Relaxed structures from a DFT study of gaseous SiOCl2; name: dichlorooxosilicon

They can include metastable forms and fragments. An ion may have rearranged or come apart. Learned potentials proposed many of the starting structures.

The neutral form of SiOCl2 (2 Cl, 1 O and 1 Si atoms, singlet), relaxed in ωB97X-D3(BJ):
4
pbc="F F F"
Si 0.209 -0.021 0.012
O 1.705 -0.167 0.09
Cl -1.025 -1.157 -1.083
Cl -0.888 1.346 0.981

The cation of SiOCl2 (2 Cl, 1 O and 1 Si atoms, charge +1, doublet), relaxed in ωB97X-D3(BJ):
4
pbc="F F F"
Si 0.031 -0.004 0.003
O 1.624 -0.241 0.158
Cl -0.918 -1.206 -1.18
Cl -0.737 1.451 1.018

The anion of SiOCl2 (2 Cl, 1 O and 1 Si atoms, charge -1, doublet), relaxed in ωB97X-D3(BJ):
4
pbc="F F F"
Si 0.342 0.329 -0.214
O 1.641 -0.383 0.216
Cl -1.014 -0.859 -1.401
Cl -0.969 0.912 1.399
